Relaxed structures from a DFT study of these cases:
- an O vacancy with added H and F near the interface of amorphous HfO2 on amorphous InGa3Zn2O8
- an O vacancy near the interface of amorphous HfO2 on amorphous InGa3Zn2O8

They can include metastable forms and reference structures, such as a clean host or a free molecule. Learned potentials proposed many of the starting structures, and made any amorphous part.

A periodic cell (FGa30HHf40In10O159Zn20, charge +2), relaxed in HSE06:
261
Lattice="11 0 0 0 11 0 0 0 25.96" pbc="T T T"
O 6.343 8.331 0.003
Ga 0.861 4.834 0.215
O 0.635 1.317 0.351
Ga 1.826 9.318 0.547
O 4.526 5.72 0.716
O 4.286 10.976 0.669
O 0.614 7.963 0.782
O 3.479 8.438 0.905
Zn 4.763 1.879 1.001
O 10.264 5.813 0.963
In 9.738 2.423 1.085
O 7.682 9.951 1.332
Zn 7.274 0.843 1.709
O 1.834 5.486 1.698
O 7.196 5.847 1.711
Zn 7.093 7.949 1.803
In 9.765 9.825 1.838
O 1.016 10.332 1.912
Ga 1.396 1.27 2.101
Zn 5.725 4.565 2.105
Ga 4.497 9.754 2.095
O 3.145 2.008 2.179
O 6.219 2.602 2.153
Ga 0.511 6.755 2.278
O 9.068 7.789 2.323
O 0.593 3.01 2.364
In 3.462 6.76 2.438
O 9.341 0.855 2.471
O 8.907 3.703 2.547
Ga 8.907 5.583 2.526
Zn 2.632 3.823 2.704
O 5.221 8.058 2.864
O 5.755 0.032 2.985
O 1.706 7.841 3.163
O 4.23 4.916 3.373
O 3.322 10.142 3.46
Zn 7.571 2.838 3.622
O 10.592 5.772 3.559
Zn 4.032 0.981 3.688
Ga 1.485 9.65 3.709
Ga 0.168 4.044 3.86
O 1.155 0.728 4.045
O 10.299 9.634 3.983
O 8.179 6.064 4.276
In 10.075 0.779 4.491
In 9.072 7.947 4.48
Ga 6.742 10.621 4.45
O 1.894 4.261 4.567
Ga 5.456 7.863 4.705
O 7.106 8.863 4.672
O 8.004 0.954 4.918
O 3.462 6.909 4.89
O 10.248 2.934 4.999
O 6.607 3.57 5.073
Ga 3.445 5.069 5.149
O 3.673 1.894 5.283
Ga 7.21 5.2 5.519
O 1.627 9.364 5.591
O 5.877 6.423 5.717
O 5.863 0.197 5.964
In 1.899 1.147 5.99
Zn 5.048 2.9 6.098
Ga 2.776 8.076 6.097
O 4.588 8.685 6.356
O 9.737 7.896 6.454
O 10.781 0.288 6.553
Ga 7.401 1.095 6.726
Zn 0.028 9.304 6.709
Ga 10.471 3.382 6.753
O 4.07 4.518 6.825
Ga 4.747 10.369 7.12
O 10.502 5.129 7.236
O 1.057 2.583 7.256
O 7.903 5.222 7.26
O 3.044 0 7.447
Zn 5.639 7.208 7.418
O 6.273 2.326 7.524
O 9.075 2.332 7.505
Ga 9.084 6.636 7.616
O 2.073 7.503 7.705
O 8.255 10.759 7.761
Ga 9.852 0.66 8.133
Zn 0.917 5.972 8.059
O 7.365 7.645 8.247
In 7.693 3.603 8.569
O 5.75 10.417 8.65
Ga 4.193 4.648 8.728
O 0.471 9.772 8.696
O 4.534 6.609 8.925
Ga 7.429 9.415 8.852
Zn 1.764 2.505 8.954
Ga 2.244 10.302 8.952
Zn 5.439 1.5 9.144
O 3.736 2.879 9.195
O 10.209 6.893 9.185
O 2.31 5.455 9.415
Ga 2.835 7.4 9.456
O 6.036 4.58 9.633
O 3.495 9.166 9.697
O 7.178 2.016 9.936
O 9.876 0.963 9.954
Ga 10.749 8.664 10.024
O 2.014 0.742 10.056
O 8.952 9.26 10.078
In 6.281 6.623 10.226
O 8.864 4.167 10.393
O 6.422 8.838 10.518
O 0.895 3.067 10.6
Ga 9.559 5.867 10.64
O 1.381 7.841 10.68
Ga 4.888 9.933 10.763
O 4.859 0.778 10.854
Ga 8.288 0.977 10.925
Zn 0.427 0.419 11.05
Ga 1.63 4.692 10.995
In 3.304 2.054 11.21
O 8.128 6.815 11.17
Zn 7.086 3.54 11.295
O 0.067 5.449 11.617
Ga 7.992 8.733 11.636
O 3.277 4.119 11.659
O 5.111 6.692 11.938
O 0.006 9.604 11.858
In 10.136 3.167 12.034
O 7.908 10.669 12.172
O 8.132 2.18 12.387
Ga 3.999 5.458 12.609
Ga 1.145 8.166 12.583
O 4.756 9.585 12.552
O 10.835 1.232 12.696
F 5.908 4.051 12.752
O 2.327 6.458 12.957
O 2.802 1.286 13.105
Zn 5.787 8.032 13.235
Zn 9.816 10.567 13.156
O 0.977 3.642 13.344
O 10.65 7.422 13.432
O 7.702 8.27 13.386
H 3.644 1.512 13.576
O 9.458 4.502 13.555
Hf 0.268 5.529 13.814
Hf 7.042 0.902 13.948
Zn 3.754 9.936 14.058
O 2.068 8.708 14.198
Hf 1.12 1.897 14.275
O 5.136 1.885 14.286
O 4.341 5.321 14.431
Zn 8.939 7.379 14.58
O 8.649 10.929 14.723
Hf 5.714 3.844 14.915
Hf 3.17 7.012 14.898
O 7.519 2.543 15.024
O 4.873 8.168 14.971
O 0.453 0.071 15.246
O 10.303 2.392 15.227
O 1.653 5.7 15.342
O 5.991 10.731 15.333
Hf 8.997 4.012 15.534
O 7.119 5.106 15.559
O 10.081 5.825 15.563
O 2.416 2.397 15.707
O 3.19 10.698 15.693
Hf 9.732 0.737 16.168
Hf 4.539 1.133 16.202
O 7.92 7.791 16.254
Hf 1.437 9.58 16.329
Hf 6.188 8.961 16.528
O 4.958 3.259 16.606
O 2.63 7.766 16.704
O 10.938 8.045 16.689
Hf 0.648 6.124 17.041
O 0.149 3.971 17.061
Hf 1.941 3.087 17.498
O 8.599 4.386 17.478
O 5.454 7.244 17.47
O 10.38 10.347 17.522
Hf 7.045 5.855 17.563
O 5.957 1.128 17.653
Hf 9.213 8.514 17.8
O 7.644 9.846 17.8
O 9.366 1.757 17.879
O 2.268 5.023 18.037
O 2.219 10.044 18.03
O 3.487 1.803 18.057
O 5.059 9.668 18.105
Hf 3.679 8.109 18.517
O 0.938 1.7 18.567
Hf 5.357 2.82 18.75
O 6.083 4.678 18.748
O 8.284 6.926 18.722
Hf 10.02 3.618 18.791
O 10.752 5.778 18.87
O 1.676 7.594 19.123
Hf 10.151 0.43 19.29
Hf 6.471 10.957 19.303
Hf 2.739 0.437 19.46
O 10.154 8.483 19.589
O 6.975 2.103 19.81
O 3.859 6.481 19.76
Hf 1.755 5.7 19.95
O 4.705 0.926 20.083
O 8.807 4.513 20.116
O 0.775 3.883 20.167
O 3.32 9.455 20.188
O 8.429 10.789 20.156
O 0.82 10.819 20.291
O 4.396 3.496 20.433
Hf 9.465 6.455 20.445
O 9.874 2.11 20.452
Hf 0.952 8.795 20.633
O 6.209 9.752 21.011
O 2.419 1.718 21.12
Hf 7.678 3.254 21.308
Hf 4.636 5.353 21.317
O 0.379 6.78 21.31
O 8.114 7.672 21.343
Hf 0.583 2.348 21.515
O 6.615 4.927 21.792
O 2.592 5.544 21.787
Hf 4.42 9.063 21.926
Hf 8.17 9.613 21.857
Hf 4.276 2.024 22.011
O 10.32 9.476 21.993
O 5.311 7.187 22.081
O 2.308 8.406 22.198
O 9.088 5.579 22.381
O 6.268 2.171 22.521
O 4.233 10.986 22.55
O 4.236 3.979 22.931
Hf 7.252 6.643 22.917
O 8.71 2.808 22.984
O 0.47 3.508 23.104
Hf 1.62 6.753 23.136
O 0.457 0.95 23.21
O 7.282 8.656 23.522
O 8.712 10.74 23.54
Hf 10.713 10.169 23.803
Hf 9.632 4.403 23.921
O 3.174 1.724 24.048
O 0.312 8.19 23.991
O 4.314 8.942 24.048
Hf 7.121 2.18 24.431
O 5.827 5.928 24.449
O 3.135 6.354 24.403
O 0.313 5.782 24.541
Hf 3.921 10.877 24.582
O 6.088 0.29 24.696
Hf 1.268 2.201 24.651
O 8.556 6.437 24.658
Hf 4.146 4.463 24.839
O 1.918 10.262 24.949
O 8.03 3.889 25.11
Hf 7.512 9.941 25.169
Hf 4.674 7.441 25.348
O 5.422 2.98 25.415
Hf 10.19 7.35 25.428
O 10.679 3.484 25.527
O 2.325 3.828 25.488
O 9.627 9.396 25.562
Zn 7.218 5.476 25.809
O 8.224 1.255 25.903

A periodic cell (FGa30HHf40In10O159Zn20, charge +1, net moment 1 μB), relaxed in HSE06:
261
Lattice="11 0 0 0 11 0 0 0 25.96" pbc="T T T"
O 6.265 8.424 0.036
Ga 0.833 4.861 0.202
O 0.586 1.329 0.379
Ga 1.79 9.361 0.565
O 4.474 5.762 0.737
O 4.229 10.996 0.651
O 0.573 8.013 0.793
O 10.25 5.862 0.945
O 3.432 8.477 0.919
Zn 4.714 1.897 0.979
In 9.719 2.435 1.108
O 7.719 9.967 1.337
Zn 7.266 0.871 1.715
O 1.812 5.509 1.682
O 7.174 5.904 1.717
Zn 7.072 8 1.811
In 9.766 9.865 1.886
O 0.989 10.362 1.941
Zn 5.666 4.624 2.041
Ga 1.377 1.292 2.137
O 6.182 2.659 2.105
Ga 4.459 9.782 2.088
O 3.121 2.025 2.171
Ga 0.516 6.795 2.274
O 0.562 3.023 2.376
O 9.052 7.82 2.359
O 8.923 3.79 2.518
Ga 8.91 5.68 2.523
In 3.441 6.762 2.485
O 9.267 0.916 2.554
Zn 2.609 3.836 2.699
O 5.77 0.06 2.913
O 5.185 8.079 2.864
O 1.715 7.879 3.159
O 4.225 4.888 3.358
Zn 7.499 3.049 3.504
O 10.603 5.813 3.547
O 3.316 10.214 3.467
Zn 4.075 1.036 3.706
Ga 1.483 9.685 3.754
Ga 0.14 4.078 3.859
O 10.312 9.678 4.013
O 1.144 0.767 4.075
O 8.214 6.1 4.294
Ga 6.734 10.623 4.395
O 1.874 4.281 4.545
In 9.058 8.006 4.519
In 10.06 0.833 4.596
Ga 5.439 7.825 4.696
O 7.065 8.86 4.662
O 3.483 6.828 4.869
O 10.253 2.996 5.058
O 6.684 3.6 5.073
O 8.065 0.658 5.179
O 3.696 2.129 5.191
Ga 3.475 4.965 5.16
Ga 7.29 5.22 5.567
O 1.625 9.287 5.6
O 5.65 0.279 5.746
O 5.951 6.439 5.743
In 1.962 1.326 5.966
Zn 5.195 2.858 6.123
Ga 2.74 7.963 6.082
O 4.555 8.638 6.305
O 9.725 8.004 6.485
O 10.95 0.446 6.632
Zn 0.043 9.419 6.728
Ga 10.639 3.511 6.779
O 4.187 4.506 6.823
Ga 7.234 0.649 6.901
Ga 4.69 10.338 6.981
O 1.298 2.841 7.219
O 10.715 5.281 7.173
O 8.074 5.202 7.26
O 3.074 0.083 7.366
Zn 5.741 7.314 7.398
O 6.487 2.24 7.513
Ga 9.292 6.597 7.577
O 2.144 7.395 7.711
O 9.473 2.534 7.816
O 8.556 10.797 7.94
O 6.123 10.443 8.138
Ga 10.064 0.816 8.287
Zn 1.038 5.894 8.337
O 7.459 7.634 8.304
In 7.845 3.552 8.594
Ga 4.329 4.71 8.73
O 0.529 9.819 8.675
Zn 1.959 2.67 8.928
O 4.693 6.652 8.899
Ga 7.63 9.409 8.87
Ga 2.309 10.388 8.901
Zn 5.535 1.589 9.097
O 3.939 2.929 9.148
O 10.302 6.871 9.21
Ga 2.967 7.42 9.416
O 3.62 9.189 9.458
O 6.206 4.605 9.58
O 2.54 5.503 9.618
O 1.945 0.832 9.93
Ga 10.863 8.698 10.008
O 7.236 1.997 10.091
In 6.479 6.685 10.133
O 9.087 9.256 10.123
O 10.04 1.167 10.188
O 4.662 0.575 10.399
O 8.938 4.143 10.47
O 6.536 9.023 10.497
O 1.478 7.868 10.595
O 1.424 3.234 10.69
Ga 9.622 5.876 10.67
Ga 4.868 9.841 10.783
Ga 8.404 1.03 11.091
In 3.408 2.018 11.148
O 8.239 6.878 11.21
Zn 0.634 0.406 11.26
Zn 7.052 3.617 11.326
Ga 2.082 4.891 11.433
O 0.095 5.312 11.592
In 10.574 3.164 11.713
Ga 8.103 8.829 11.69
O 3.746 3.994 11.768
O 5.351 6.597 11.882
O 0.176 9.605 11.864
O 8.338 10.695 12.304
O 4.365 9.188 12.38
Ga 5.071 4.961 12.548
Ga 1.165 8.061 12.497
O 7.958 2.29 12.619
F 5.867 0.556 12.75
O 2.776 0.98 12.815
O 10.971 1.4 12.85
O 2.147 6.336 12.783
H 8.592 2.871 13.114
Zn 5.733 8.03 13.207
O 1.316 3.735 13.284
O 10.596 7.361 13.323
O 7.623 8.32 13.371
Zn 10.116 10.491 13.377
O 9.639 4.066 13.571
Zn 3.441 10.275 13.579
Hf 0.183 5.447 13.765
Hf 1.671 2.002 14.121
O 2.111 8.595 14.084
Hf 7.184 0.737 14.217
O 4.316 5.207 14.241
Zn 8.993 7.574 14.539
Hf 3.142 6.88 14.662
O 8.695 10.621 14.907
O 6.88 4.5 14.985
O 4.931 7.817 14.967
O 0.22 10.516 15.022
O 5.576 1.867 15.094
O 8.485 2.098 15.284
O 1.568 5.692 15.27
O 6.012 10.412 15.334
Hf 5.054 3.742 15.426
O 9.934 5.829 15.441
O 2.97 10.862 15.367
O 3.014 2.911 15.493
Hf 8.707 4.105 15.51
O 0.585 1.909 15.81
Hf 9.873 0.783 16.088
Hf 1.463 9.406 16.097
O 7.973 7.767 16.207
Hf 4.611 0.481 16.406
Hf 6.164 8.663 16.43
O 2.653 7.663 16.562
O 10.881 8.023 16.709
O 10.881 4.007 16.971
Hf 0.497 6.066 16.96
Hf 1.755 2.956 17.189
O 5.287 4.09 17.316
O 8.254 4.411 17.469
O 4.711 9.715 17.55
O 9.99 10.37 17.568
O 5.429 7.162 17.661
O 5.97 1.161 17.77
Hf 9.077 8.496 17.817
O 2.097 10.093 17.838
O 3.45 1.787 17.869
O 9.451 1.838 17.874
O 2.053 4.854 17.948
O 7.335 9.598 18.007
Hf 6.735 5.625 18.131
Hf 3.556 8.072 18.418
O 0.983 1.721 18.628
Hf 9.931 3.664 18.794
O 10.638 5.779 18.828
O 8.116 6.894 18.812
Hf 5.202 2.752 18.939
O 1.611 7.564 19.055
Hf 10.114 0.49 19.255
Hf 2.615 0.451 19.35
Hf 6.521 10.995 19.377
O 10.064 8.391 19.601
O 6.044 4.679 19.677
O 3.756 6.386 19.651
O 6.897 2.09 19.909
Hf 1.714 5.651 19.877
O 4.598 0.925 20.029
O 3.364 9.431 20.033
O 8.685 4.535 20.097
O 0.617 3.935 20.227
O 0.768 10.723 20.177
O 8.421 10.814 20.177
O 9.817 2.133 20.46
O 4.074 3.418 20.481
Hf 9.411 6.462 20.456
Hf 0.85 8.742 20.579
O 6.174 9.779 21.014
O 2.291 1.606 21.142
Hf 4.626 5.309 21.264
O 0.341 6.754 21.286
Hf 7.555 3.341 21.359
O 8.078 7.68 21.398
Hf 0.511 2.382 21.519
O 2.561 5.561 21.731
Hf 4.353 9.053 21.864
Hf 8.139 9.623 21.882
O 5.256 7.188 22.002
O 10.278 9.473 21.986
Hf 4.129 2.006 22.058
O 6.528 4.907 22.116
O 2.274 8.41 22.105
O 9.038 5.567 22.381
O 6.149 2.182 22.538
O 4.17 10.962 22.53
O 4.143 3.985 22.941
O 8.623 2.827 22.992
Hf 7.199 6.669 22.96
O 0.413 3.515 23.133
Hf 1.605 6.751 23.087
O 0.389 0.97 23.231
O 7.217 8.702 23.545
O 8.687 10.757 23.539
Hf 10.69 10.173 23.797
Hf 9.585 4.411 23.929
O 3.114 1.705 24.033
O 0.322 8.203 23.968
O 4.252 8.928 24.014
Hf 7.049 2.212 24.43
O 3.093 6.38 24.397
O 0.288 5.795 24.516
O 5.779 6.002 24.506
Hf 3.884 10.857 24.566
O 6.045 0.311 24.698
Hf 1.213 2.205 24.668
O 8.529 6.478 24.665
Hf 4.097 4.512 24.825
O 1.871 10.284 24.951
O 7.987 3.911 25.128
Hf 7.495 9.983 25.18
O 5.363 3.017 25.406
Hf 10.189 7.376 25.406
Hf 4.62 7.488 25.378
O 10.642 3.505 25.544
O 2.292 3.836 25.48
O 9.615 9.412 25.539
Zn 7.203 5.509 25.821
O 8.178 1.277 25.905

A periodic cell (FGa30HHf40In10O159Zn20), relaxed in HSE06:
261
Lattice="11 0 0 0 11 0 0 0 25.96" pbc="T T T"
O 6.294 8.4 0.015
Ga 0.855 4.85 0.195
O 0.625 1.336 0.378
Ga 1.816 9.345 0.566
O 4.508 5.76 0.731
O 4.305 10.991 0.662
O 0.574 8.015 0.798
O 10.271 5.838 0.948
O 3.463 8.471 0.917
Zn 4.762 1.898 0.996
In 9.725 2.446 1.099
O 7.707 9.969 1.323
Zn 7.283 0.859 1.725
O 1.835 5.509 1.671
O 7.19 5.876 1.715
Zn 7.09 7.979 1.795
In 9.779 9.834 1.846
O 1.019 10.36 1.929
Ga 1.396 1.301 2.126
Zn 5.73 4.582 2.104
Ga 4.515 9.785 2.101
O 3.148 2.035 2.173
O 6.22 2.62 2.153
Ga 0.518 6.771 2.268
O 9.056 7.803 2.338
O 0.58 3.035 2.382
O 9.341 0.875 2.477
O 8.882 3.73 2.541
Ga 8.901 5.612 2.543
In 3.474 6.779 2.46
Zn 2.631 3.854 2.683
O 5.236 8.092 2.862
O 5.78 0.062 3.008
O 1.719 7.86 3.146
O 4.243 4.92 3.356
O 3.333 10.193 3.448
O 10.6 5.79 3.545
Zn 7.564 2.873 3.644
Zn 4.056 1.03 3.7
Ga 1.507 9.672 3.717
Ga 0.181 4.072 3.891
O 10.31 9.664 3.981
O 1.182 0.774 4.052
O 8.191 6.071 4.292
In 10.107 0.814 4.508
O 1.917 4.285 4.541
In 9.063 7.973 4.487
Ga 6.761 10.679 4.496
Ga 5.48 7.884 4.709
O 7.119 8.911 4.673
O 8.052 0.988 4.949
O 3.506 6.912 4.858
O 10.242 2.978 5.027
O 6.617 3.592 5.102
Ga 3.481 5.063 5.139
O 3.719 1.979 5.279
Ga 7.256 5.206 5.582
O 1.644 9.343 5.569
O 5.947 6.469 5.74
O 5.921 0.28 6.011
In 1.932 1.25 5.997
Ga 2.795 8.059 6.088
Zn 5.112 2.906 6.197
O 4.6 8.726 6.296
O 9.757 7.93 6.431
O 10.848 0.354 6.544
Zn 0.045 9.346 6.671
Ga 7.537 1.13 6.793
Ga 10.453 3.422 6.798
O 4.106 4.556 6.799
Ga 4.784 10.388 7.114
O 10.628 5.183 7.198
O 1.077 2.667 7.261
O 8.046 5.158 7.262
O 3.081 0.051 7.377
Zn 5.716 7.296 7.423
O 6.403 2.339 7.614
O 9.135 2.323 7.598
Ga 9.194 6.604 7.578
O 2.075 7.469 7.663
O 8.385 10.792 7.82
Ga 10.01 0.651 8.238
Zn 0.985 5.918 8.228
O 7.464 7.639 8.24
O 0.433 9.891 8.644
O 5.849 10.31 8.583
Ga 4.292 4.756 8.713
In 7.758 3.611 8.784
Ga 7.524 9.409 8.842
Zn 1.888 2.74 8.914
O 4.599 6.741 8.892
Ga 2.246 10.438 8.903
Zn 5.507 1.567 9.142
O 3.847 2.975 9.106
O 10.284 6.922 9.145
O 6.084 4.716 9.419
Ga 2.877 7.452 9.396
O 3.465 9.218 9.535
O 2.441 5.55 9.554
O 1.886 0.881 9.918
Ga 10.788 8.719 9.972
O 9.99 1.114 10.082
O 9.02 9.31 10.07
O 9.194 4.126 10.242
In 6.397 6.653 10.195
O 7.17 2.049 10.255
O 4.602 0.665 10.492
O 6.508 8.886 10.536
Ga 9.64 5.876 10.588
O 1.372 7.872 10.588
Ga 4.892 9.884 10.629
O 1.339 3.29 10.672
Ga 8.427 1.006 11.078
In 3.316 2.114 11.14
O 8.249 6.856 11.144
Zn 0.587 0.426 11.23
Ga 2.006 4.979 11.377
O 0.05 5.373 11.648
In 10.532 3.21 11.72
O 3.597 4.087 11.747
Ga 8.071 8.799 11.661
O 0.105 9.626 11.848
Zn 6.572 3.041 11.919
O 5.259 6.532 11.914
O 4.491 9.348 12.333
O 8.258 10.67 12.285
Ga 5.112 4.819 12.512
Ga 1.108 8.089 12.495
F 5.955 1.06 12.703
O 8.225 2.22 12.697
O 2.749 1.014 12.812
O 10.953 1.413 12.815
O 2.091 6.376 12.784
Zn 5.689 8.021 13.126
H 8.754 2.928 13.186
O 1.227 3.738 13.329
O 7.595 8.276 13.339
O 10.581 7.404 13.396
Zn 10.087 10.503 13.363
Zn 3.427 10.293 13.522
O 9.574 4.119 13.673
Hf 0.152 5.472 13.801
O 2.125 8.632 14.04
Hf 1.647 2.011 14.113
O 4.334 5.228 14.25
Hf 7.234 0.81 14.25
Zn 8.963 7.597 14.513
Hf 3.143 6.876 14.608
O 4.905 7.867 14.918
O 8.719 10.649 14.889
O 0.231 10.524 15.008
O 5.649 1.947 15.148
O 1.573 5.702 15.271
O 6.025 10.459 15.278
O 2.992 10.861 15.349
O 8.479 2.13 15.361
Hf 5.051 3.804 15.445
O 3.039 2.902 15.484
O 9.95 5.86 15.529
O 6.906 4.784 15.629
Hf 8.8 4.13 15.695
O 0.607 1.89 15.832
Hf 9.897 0.774 16.104
Hf 1.488 9.41 16.065
O 7.97 7.806 16.167
Hf 4.621 0.515 16.37
Hf 6.147 8.677 16.365
O 2.655 7.652 16.535
O 10.908 8.035 16.727
O 10.893 3.999 16.958
Hf 0.546 6.098 16.983
Hf 1.792 2.945 17.184
O 5.077 4.069 17.362
O 4.713 9.725 17.496
O 5.434 7.165 17.598
O 9.98 10.344 17.555
O 8.373 4.288 17.667
O 5.989 1.147 17.761
Hf 9.057 8.462 17.797
O 2.106 10.074 17.824
O 3.459 1.744 17.857
O 9.506 1.803 17.893
Hf 6.738 5.542 17.911
O 2.069 4.831 17.955
O 7.327 9.574 17.997
Hf 3.586 8.06 18.375
O 1.013 1.722 18.638
O 8.136 6.797 18.726
Hf 10.017 3.616 18.842
Hf 5.222 2.731 18.933
O 10.692 5.738 18.855
O 1.635 7.536 19.032
Hf 2.644 0.423 19.334
Hf 10.142 0.44 19.253
Hf 6.535 10.975 19.359
O 6.131 4.643 19.574
O 3.793 6.372 19.62
O 10.066 8.359 19.583
O 6.928 2.048 19.901
Hf 1.745 5.627 19.879
O 4.618 0.909 20.022
O 3.414 9.407 20.005
O 8.827 4.472 20.221
O 0.804 10.686 20.166
O 8.438 10.782 20.158
O 0.703 3.901 20.27
Hf 9.409 6.441 20.434
O 9.879 2.067 20.473
O 4.118 3.413 20.482
Hf 0.858 8.704 20.554
O 6.19 9.776 21.012
O 2.332 1.569 21.141
Hf 4.675 5.315 21.209
Hf 7.556 3.32 21.326
O 0.358 6.731 21.28
O 8.061 7.669 21.352
Hf 0.555 2.34 21.526
O 2.616 5.577 21.724
Hf 4.373 9.044 21.849
Hf 8.151 9.604 21.86
O 5.27 7.185 21.992
O 10.291 9.45 21.969
Hf 4.157 1.997 22.058
O 6.561 4.914 22.062
O 2.285 8.407 22.086
O 9.068 5.641 22.433
O 6.168 2.166 22.538
O 4.192 10.95 22.533
O 4.178 3.98 22.93
O 8.64 2.834 22.966
Hf 7.223 6.669 22.956
O 0.436 3.49 23.136
Hf 1.629 6.747 23.075
O 0.426 0.944 23.239
O 7.237 8.694 23.526
O 8.71 10.741 23.524
Hf 10.702 10.153 23.779
Hf 9.615 4.395 23.904
O 3.147 1.698 24.037
O 0.344 8.194 23.968
O 4.273 8.916 24.009
Hf 7.074 2.21 24.422
O 3.106 6.371 24.397
O 0.307 5.785 24.509
O 5.794 5.982 24.484
Hf 3.919 10.845 24.568
O 6.071 0.302 24.677
Hf 1.246 2.196 24.668
O 8.518 6.512 24.703
Hf 4.125 4.503 24.811
O 1.914 10.274 24.962
O 8.016 3.913 25.109
Hf 7.511 9.974 25.167
O 5.397 3.013 25.413
Hf 10.204 7.355 25.403
Hf 4.641 7.47 25.369
O 10.661 3.497 25.538
O 2.316 3.829 25.475
O 9.629 9.404 25.534
Zn 7.208 5.496 25.818
O 8.192 1.275 25.891
